Relaxed surfaces of Ga4V7O16 (R-3m)

Miller indices refer to the conventional cell with roughly a = 5.9 Å, c = 33.3 Å. A slab's termination, or an adsorbate's site, needn't be the most stable one. Unless it was free, the lattice is the bulk crystal's, which may come from another functional.

A (0001) slab (8 Ga, 32 O and 14 V atoms), relaxed in r2SCAN:
54
Lattice="5.8003 0 0 0 10.1843 0 0 0 23.1685" pbc="T T F"
Ga 2.9 4.937 7.803
Ga 0 10.029 7.803
O 0 1.608 8.013
O 1.39 4.034 8.009
O 4.41 4.034 8.009
O 2.9 6.7 8.013
O 1.51 9.126 8.009
O 4.291 9.126 8.009
O 2.9 1.508 8.214
O 0 6.6 8.214
V 1.447 2.371 9.102
V 4.354 2.371 9.102
V 0 4.87 9.097
V 1.454 7.463 9.102
V 4.347 7.463 9.102
V 2.9 9.962 9.097
O 1.49 0.664 10.325
O 4.31 0.664 10.325
O 0 3.183 10.315
O 2.9 3.164 10.335
O 1.41 5.756 10.325
O 4.39 5.756 10.325
O 0 8.256 10.335
O 2.9 8.275 10.315
Ga 2.9 4.894 11.004
Ga 0 9.986 11.004
V 2.9 1.495 11.584
V 0 6.587 11.584
Ga 0 3.187 12.165
Ga 2.9 8.279 12.165
O 1.49 2.325 12.844
O 4.31 2.325 12.844
O 0 4.918 12.833
O 1.41 7.418 12.844
O 4.39 7.418 12.844
O 2.9 10.01 12.833
O 2.9 4.899 12.853
O 0 9.991 12.853
V 1.447 0.619 14.067
V 4.354 0.619 14.067
V 2.9 3.212 14.072
V 1.454 5.711 14.067
V 4.347 5.711 14.067
V 0 8.304 14.072
O 2.9 1.482 14.955
O 0 6.574 14.955
O 0 1.381 15.156
O 1.51 4.047 15.16
O 4.291 4.047 15.16
O 2.9 6.474 15.156
O 1.39 9.139 15.16
O 4.41 9.139 15.16
Ga 0 3.145 15.365
Ga 2.9 8.237 15.365
